Relaxed structures from a DFT study of the C vacancy at the perfect 60° dislocation in C (Fd-3m)

They can include metastable forms and reference structures, such as a clean host or a free molecule. Learned potentials proposed many of the starting structures, and made any amorphous part.

The defect in the dipole's cell (C575, charge +2), relaxed in r2SCAN with forces of up to 0.25 eV/Å left:
575
Lattice="12.0139 -12.4428 -0.6618 14.2418 12.4428 0.4701 0 0 10.0687" pbc="T T T"
C 15.695 -0.219 -0.074
C 17.056 0.383 -0.075
C 12.981 -10.641 0.028
C 14.512 -10.133 0.045
C 10.179 -2.405 0.028
C 14.505 -2.33 0.017
C 11.557 -1.85 -0.012
C 15.94 -1.769 0.017
C 10.157 -10.091 0.065
C 10.254 -8.557 0.102
C 14.618 -8.58 0.077
C 16.137 -8.085 0.109
C 11.715 -8.045 0.083
C 11.749 -6.503 0.092
C 16.156 -6.497 0.114
C 8.882 -6.021 0.148
C 13.202 -5.979 0.082
C 8.871 -4.515 0.131
C 13.169 -4.425 0.064
C 17.622 -4.349 0.135
C 10.27 -3.953 0.08
C 14.613 -3.889 0.062
C 7.423 -2.126 0.141
C 7.442 -6.511 0.222
C 17.647 -5.968 0.154
C 19.118 -3.781 0.185
C 19.08 -2.141 0.164
C 7.206 -0.686 0.198
C 6.019 -4.053 0.325
C 20.752 -1.688 0.328
C 4.586 -4.483 0.392
C 6.042 -2.595 0.359
C 25.499 -0.262 0.437
C 20.944 -0.161 0.441
C 3.331 -1.871 0.523
C 22.727 0.351 0.477
C 3.572 -0.318 0.633
C 0.766 0.256 0.641
C 22.929 1.868 0.557
C 5.084 0.114 0.696
C 20.185 2.467 0.71
C 20.22 3.979 0.742
C 21.662 4.433 0.673
C 5.442 1.658 0.756
C 18.81 6.47 0.838
C 18.804 1.99 0.908
C 7.201 2.147 0.905
C 7.14 3.775 0.884
C 8.642 4.353 0.931
C 17.393 4.469 0.917
C 8.615 5.965 0.914
C 17.38 5.984 0.903
C 10.333 1.779 1.042
C 11.759 2.333 1.042
C 16.075 2.396 1.028
C 11.652 3.891 0.999
C 15.99 3.936 0.971
C 13.093 4.423 0.996
C 13.062 5.977 0.982
C 10.106 6.496 0.954
C 14.514 6.496 0.971
C 14.55 8.04 0.984
C 10.124 8.08 0.963
C 16.01 8.548 0.966
C 11.642 8.576 0.995
C 11.745 10.129 1.032
C 16.113 10.091 1.008
C 13.278 10.635 1.047
C 9.234 -0.343 1.144
C 10.587 0.221 1.129
C 14.701 1.843 1.063
C 13.724 -1.819 1.249
C 13.521 -0.261 1.173
C 17.878 0.005 1.195
C 14.915 0.288 1.158
C 10.817 -10.624 1.301
C 12.31 -10.111 1.299
C 12.417 -8.564 1.331
C 13.906 -8.052 1.336
C 13.936 -6.493 1.343
C 11.002 -4.453 1.339
C 15.38 -4.39 1.339
C 12.42 -3.915 1.313
C 12.316 -2.36 1.266
C 16.755 -2.235 1.316
C 9.448 -1.923 1.283
C 18.295 -1.591 1.341
C 9.566 -8.034 1.381
C 9.595 -6.517 1.392
C 18.395 -6.501 1.438
C 11.029 -5.991 1.357
C 15.415 -5.971 1.358
C 8.167 -4.057 1.417
C 16.86 -3.832 1.362
C 8.131 -2.588 1.359
C 6.73 -6.016 1.519
C 6.737 -4.537 1.532
C 19.878 -4.319 1.477
C 21.408 -3.827 1.55
C 21.476 -2.256 1.589
C 23.078 -1.775 1.634
C 3.893 -3.95 1.687
C 3.961 -2.431 1.739
C 5.365 -2.017 1.702
C 23.326 -0.234 1.7
C 24.864 0.275 1.712
C 20.759 0.5 1.728
C 7.132 -0.627 1.898
C 5.663 -0.501 1.936
C 1.421 -0.276 1.89
C 2.945 0.224 1.913
C 20.859 1.962 1.898
C 22.301 2.421 1.853
C 22.362 3.929 1.896
C 3.178 1.767 1.964
C 4.774 2.239 2.011
C 4.853 3.816 2.042
C 19.525 4.485 2.045
C 6.383 4.31 2.11
C 19.528 5.973 2.057
C 7.866 6.495 2.147
C 8.037 1.679 2.226
C 18.168 2.435 2.212
C 9.419 3.85 2.219
C 18.118 3.974 2.156
C 10.887 4.402 2.24
C 15.256 4.444 2.234
C 10.853 5.974 2.226
C 15.233 5.982 2.219
C 12.329 6.493 2.239
C 16.666 6.499 2.181
C 16.698 8.02 2.198
C 8.341 0.147 2.302
C 12.536 1.817 2.325
C 16.816 1.903 2.304
C 9.518 2.282 2.258
C 13.94 2.357 2.308
C 13.839 3.91 2.26
C 12.36 8.05 2.251
C 13.849 8.561 2.255
C 13.959 10.109 2.292
C 15.452 10.619 2.292
C 11.349 -0.289 2.421
C 12.739 0.257 2.404
C 17.122 0.372 2.429
C 12.982 -10.64 2.546
C 10.182 -2.405 2.549
C 14.505 -2.329 2.532
C 11.558 -1.85 2.509
C 15.942 -1.769 2.534
C 15.714 -0.22 2.451
C 10.162 -10.092 2.581
C 14.51 -10.132 2.563
C 10.257 -8.556 2.618
C 14.618 -8.579 2.594
C 16.137 -8.083 2.626
C 11.717 -8.045 2.6
C 11.749 -6.502 2.608
C 16.156 -6.497 2.63
C 13.202 -5.979 2.598
C 13.169 -4.424 2.58
C 10.272 -3.952 2.602
C 14.613 -3.889 2.578
C 7.386 -2.047 2.571
C 7.452 -6.503 2.74
C 8.888 -6.017 2.674
C 17.647 -5.967 2.669
C 8.875 -4.519 2.659
C 17.623 -4.348 2.651
C 19.123 -3.775 2.696
C 19.084 -2.129 2.684
C 6.022 -4.032 2.836
C 20.794 -1.687 2.847
C 4.588 -4.471 2.905
C 6.041 -2.556 2.861
C 21.116 -0.162 2.925
C 3.338 -1.872 3.046
C 25.508 -0.262 2.958
C 22.745 0.332 2.975
C 22.939 1.865 3.069
C 3.597 -0.324 3.167
C 5.184 0.116 3.234
C 0.764 0.255 3.159
C 20.225 2.533 3.242
C 21.675 4.452 3.192
C 5.475 1.66 3.278
C 20.243 4.007 3.256
C 7.197 2.141 3.423
C 7.142 3.774 3.404
C 8.642 4.353 3.448
C 17.387 4.493 3.423
C 8.616 5.965 3.431
C 17.377 5.996 3.413
C 18.811 6.481 3.35
C 18.88 2.016 3.511
C 16.07 2.401 3.539
C 11.65 3.89 3.516
C 15.986 3.944 3.487
C 13.092 4.423 3.514
C 13.061 5.977 3.499
C 10.107 6.495 3.472
C 14.514 6.497 3.488
C 14.55 8.041 3.501
C 10.127 8.077 3.481
C 16.011 8.548 3.483
C 11.645 8.574 3.512
C 11.753 10.126 3.548
C 16.116 10.091 3.529
C 10.541 0.221 3.634
C 10.322 1.776 3.557
C 14.696 1.847 3.58
C 11.755 2.33 3.559
C 13.283 10.634 3.564
C 9.146 -0.363 3.653
C 13.518 -0.26 3.683
C 14.908 0.288 3.666
C 10.818 -10.626 3.82
C 12.308 -10.113 3.818
C 12.416 -8.566 3.849
C 12.422 -3.915 3.83
C 12.317 -2.361 3.782
C 16.743 -2.284 3.834
C 9.429 -1.907 3.792
C 13.722 -1.82 3.764
C 17.923 -0.157 3.788
C 13.904 -8.054 3.854
C 9.57 -8.034 3.899
C 9.6 -6.519 3.91
C 13.933 -6.497 3.86
C 11.031 -5.992 3.875
C 15.41 -5.977 3.874
C 11.004 -4.453 3.856
C 15.374 -4.404 3.856
C 8.15 -4.015 3.919
C 16.842 -3.852 3.878
C 8.096 -2.502 3.86
C 18.224 -1.683 3.87
C 18.395 -6.499 3.955
C 6.734 -6.001 4.032
C 6.735 -4.522 4.044
C 19.88 -4.314 3.994
C 21.411 -3.826 4.069
C 21.495 -2.257 4.107
C 3.9 -3.944 4.206
C 5.409 -2.009 4.228
C 23.089 -1.778 4.152
C 23.338 -0.236 4.219
C 24.859 0.271 4.23
C 20.618 0.492 4.196
C 19.138 0.605 4.197
C 3.982 -2.423 4.261
C 1.418 -0.276 4.404
C 2.935 0.224 4.423
C 20.905 2.002 4.402
C 22.309 2.42 4.371
C 22.374 3.935 4.411
C 5.759 -0.534 4.515
C 3.176 1.768 4.476
C 4.774 2.242 4.525
C 4.853 3.817 4.557
C 6.383 4.313 4.626
C 19.524 4.516 4.556
C 19.53 5.992 4.571
C 18.127 2.572 4.712
C 9.417 3.847 4.736
C 18.094 4.038 4.663
C 10.852 5.973 4.743
C 15.232 5.986 4.737
C 7.866 6.498 4.663
C 16.666 6.504 4.699
C 16.701 8.024 4.717
C 8.036 1.657 4.755
C 12.534 1.818 4.841
C 16.807 1.914 4.799
C 9.517 2.274 4.777
C 13.938 2.358 4.822
C 13.838 3.912 4.778
C 10.886 4.4 4.758
C 15.255 4.448 4.75
C 12.329 6.493 4.757
C 12.361 8.05 4.769
C 13.848 8.561 4.773
C 13.958 10.108 4.811
C 15.448 10.618 4.809
C 11.347 -0.29 4.93
C 8.394 0.105 4.89
C 12.737 0.258 4.912
C 17.02 0.338 4.937
C 14.498 -2.338 5.049
C 11.557 -1.849 5.022
C 15.924 -1.783 5.048
C 15.668 -0.227 4.957
C 12.982 -10.642 5.066
C 10.154 -10.101 5.101
C 14.511 -10.134 5.081
C 10.255 -8.56 5.136
C 14.617 -8.582 5.112
C 16.136 -8.086 5.143
C 11.714 -8.048 5.119
C 11.748 -6.504 5.126
C 16.154 -6.5 5.148
C 13.2 -5.982 5.116
C 13.166 -4.428 5.098
C 10.272 -3.949 5.115
C 14.607 -3.896 5.095
C 10.18 -2.403 5.062
C 8.888 -6.01 5.182
C 17.645 -5.97 5.187
C 8.875 -4.509 5.165
C 17.618 -4.357 5.168
C 19.119 -3.78 5.218
C 19.057 -2.154 5.195
C 7.424 -2.124 5.175
C 7.206 -0.684 5.232
C 7.455 -6.493 5.254
C 4.586 -4.476 5.426
C 6.019 -4.048 5.359
C 6.043 -2.592 5.394
C 20.82 -1.67 5.356
C 21.183 -0.13 5.425
C 25.502 -0.263 5.48
C 22.694 0.31 5.49
C 3.331 -1.871 5.558
C 22.938 1.86 5.587
C 3.571 -0.318 5.669
C 5.083 0.115 5.731
C 0.764 0.254 5.679
C 20.221 2.583 5.731
C 21.679 4.465 5.704
C 5.441 1.658 5.79
C 20.245 4.038 5.764
C 19.047 0.677 5.895
C 7.202 2.148 5.939
C 18.836 2.119 5.924
C 7.14 3.775 5.918
C 17.382 4.507 5.947
C 8.615 5.966 5.948
C 17.373 6.003 5.94
C 18.808 6.482 5.872
C 16.069 2.402 6.049
C 11.652 3.892 6.034
C 15.985 3.946 6.005
C 8.642 4.354 5.965
C 13.092 4.425 6.031
C 13.061 5.978 6.017
C 10.107 6.495 5.99
C 14.514 6.499 6.006
C 14.55 8.042 6.02
C 10.127 8.078 5.999
C 16.01 8.549 6.001
C 11.645 8.575 6.032
C 16.113 10.091 6.044
C 10.332 1.78 6.076
C 14.694 1.846 6.096
C 11.758 2.334 6.076
C 11.753 10.126 6.07
C 13.281 10.634 6.085
C 9.234 -0.342 6.179
C 13.512 -0.262 6.208
C 17.855 -0.111 6.227
C 10.587 0.222 6.163
C 14.9 0.288 6.185
C 10.813 -10.628 6.339
C 12.304 -10.115 6.336
C 12.419 -3.916 6.348
C 12.314 -2.361 6.301
C 9.449 -1.921 6.318
C 13.719 -1.821 6.283
C 12.414 -8.568 6.367
C 13.902 -8.055 6.371
C 9.563 -8.036 6.414
C 9.596 -6.516 6.426
C 13.932 -6.498 6.378
C 11.028 -5.992 6.392
C 15.409 -5.978 6.392
C 11.002 -4.453 6.374
C 15.373 -4.404 6.374
C 16.841 -3.851 6.395
C 8.132 -2.586 6.394
C 16.739 -2.278 6.351
C 18.217 -1.663 6.372
C 18.395 -6.502 6.473
C 19.877 -4.318 6.511
C 8.169 -4.053 6.452
C 6.734 -6.006 6.554
C 6.739 -4.532 6.567
C 21.406 -3.824 6.586
C 21.484 -2.249 6.622
C 20.491 0.526 6.624
C 3.893 -3.949 6.725
C 5.365 -2.017 6.737
C 23.078 -1.776 6.676
C 23.313 -0.235 6.738
C 3.961 -2.43 6.775
C 24.84 0.269 6.754
C 7.132 -0.626 6.933
C 1.419 -0.277 6.928
C 2.944 0.224 6.95
C 20.861 1.998 6.897
C 22.284 2.411 6.873
C 22.364 3.931 6.925
C 5.664 -0.501 6.971
C 3.178 1.767 6.999
C 4.773 2.238 7.046
C 4.853 3.815 7.076
C 6.383 4.31 7.144
C 19.526 4.513 7.076
C 19.529 5.989 7.093
C 18.143 2.526 7.209
C 18.104 4.019 7.183
C 7.865 6.496 7.181
C 16.664 6.505 7.22
C 16.697 8.022 7.237
C 8.342 0.147 7.337
C 8.037 1.68 7.261
C 16.816 1.91 7.312
C 9.518 2.282 7.293
C 13.937 2.358 7.339
C 9.419 3.851 7.253
C 13.837 3.912 7.296
C 10.887 4.402 7.276
C 15.254 4.448 7.267
C 10.853 5.975 7.261
C 15.231 5.985 7.255
C 12.329 6.494 7.276
C 12.36 8.051 7.288
C 13.848 8.561 7.293
C 13.958 10.108 7.331
C 15.45 10.618 7.329
C 12.738 0.257 7.439
C 17.071 0.368 7.44
C 12.535 1.818 7.36
C 11.558 -1.851 7.545
C 11.349 -0.289 7.457
C 15.699 -0.222 7.479
C 12.979 -10.641 7.581
C 10.143 -10.102 7.614
C 14.508 -10.133 7.598
C 14.617 -8.58 7.629
C 11.711 -8.049 7.635
C 11.747 -6.505 7.643
C 13.2 -5.982 7.633
C 13.167 -4.427 7.615
C 10.272 -3.953 7.638
C 14.609 -3.893 7.613
C 10.182 -2.406 7.585
C 14.501 -2.333 7.568
C 7.386 -2.046 7.606
C 15.933 -1.777 7.567
C 10.249 -8.561 7.652
C 16.136 -8.085 7.66
C 16.154 -6.5 7.665
C 8.888 -6.017 7.709
C 17.645 -5.97 7.705
C 8.876 -4.519 7.694
C 17.618 -4.356 7.685
C 19.116 -3.782 7.732
C 19.063 -2.151 7.709
C 7.453 -6.502 7.775
C 4.589 -4.472 7.943
C 6.022 -4.032 7.872
C 6.041 -2.557 7.896
C 20.763 -1.673 7.867
C 21.027 -0.134 7.923
C 25.493 -0.262 7.995
C 22.641 0.322 8
C 3.339 -1.872 8.082
C 22.913 1.858 8.1
C 3.597 -0.324 8.202
C 0.758 0.256 8.196
C 20.234 2.557 8.246
C 21.675 4.455 8.223
C 5.184 0.115 8.268
C 5.475 1.66 8.313
C 20.245 4.02 8.284
C 18.886 2.045 8.402
C 7.142 3.774 8.438
C 18.811 6.479 8.391
C 7.197 2.141 8.457
C 15.986 3.944 8.518
C 8.642 4.353 8.483
C 13.092 4.423 8.549
C 17.387 4.492 8.461
C 8.615 5.966 8.466
C 13.061 5.977 8.535
C 17.377 5.997 8.457
C 10.106 6.496 8.507
C 14.514 6.497 8.524
C 14.55 8.041 8.538
C 10.124 8.081 8.516
C 16.011 8.548 8.521
C 11.642 8.577 8.55
C 10.322 1.776 8.592
C 14.696 1.847 8.61
C 11.755 2.33 8.593
C 16.069 2.404 8.562
C 11.65 3.89 8.552
C 11.745 10.129 8.588
C 16.116 10.091 8.566
C 13.276 10.635 8.604
C 9.146 -0.364 8.688
C 13.521 -0.26 8.722
C 10.541 0.22 8.669
C 14.911 0.29 8.7
C 12.317 -2.361 8.818
C 9.429 -1.909 8.827
C 13.724 -1.82 8.801
C 17.908 -0.125 8.766
C 19.066 0.685 8.821
C 10.808 -10.625 8.853
C 12.305 -10.113 8.851
C 12.414 -8.566 8.883
C 13.903 -8.054 8.888
C 9.562 -8.04 8.933
C 9.595 -6.524 8.945
C 13.933 -6.496 8.895
C 11.028 -5.994 8.91
C 15.411 -5.976 8.909
C 11.003 -4.455 8.892
C 15.376 -4.4 8.892
C 12.421 -3.916 8.866
C 16.846 -3.848 8.914
C 8.095 -2.504 8.895
C 16.747 -2.273 8.871
C 18.237 -1.673 8.901
C 18.395 -6.5 8.99
C 19.876 -4.316 9.028
C 8.148 -4.019 8.955
C 6.731 -6.01 9.069
C 6.734 -4.528 9.08
C 21.402 -3.82 9.101
C 21.469 -2.241 9.138
C 3.901 -3.947 9.243
C 23.062 -1.772 9.192
C 23.274 -0.234 9.25
C 3.982 -2.424 9.297
C 5.409 -2.01 9.262
C 24.841 0.277 9.267
C 20.475 0.527 9.26
C 1.417 -0.276 9.437
C 20.863 1.988 9.441
C 22.282 2.406 9.4
C 22.36 3.923 9.446
C 5.76 -0.535 9.549
C 2.935 0.224 9.457
C 3.176 1.768 9.51
C 4.774 2.242 9.559
C 4.853 3.817 9.592
C 19.526 4.49 9.596
C 19.529 5.977 9.611
C 18.108 4.001 9.691
C 6.383 4.313 9.661
C 7.865 6.497 9.698
C 16.668 6.498 9.737
C 8.036 1.657 9.79
C 16.802 1.909 9.815
C 9.516 2.273 9.811
C 18.13 2.494 9.761
C 9.417 3.847 9.771
C 13.84 3.91 9.813
C 10.886 4.4 9.792
C 15.258 4.443 9.786
C 10.852 5.973 9.778
C 15.234 5.982 9.773
C 12.328 6.493 9.792
C 16.702 8.021 9.755
C 12.359 8.05 9.804
C 13.847 8.56 9.808
C 13.956 10.108 9.845
C 15.447 10.619 9.843
C 8.394 0.104 9.925
C 12.74 0.257 9.948
C 12.537 1.817 9.875
C 13.942 2.357 9.857
C 11.348 -0.291 9.966
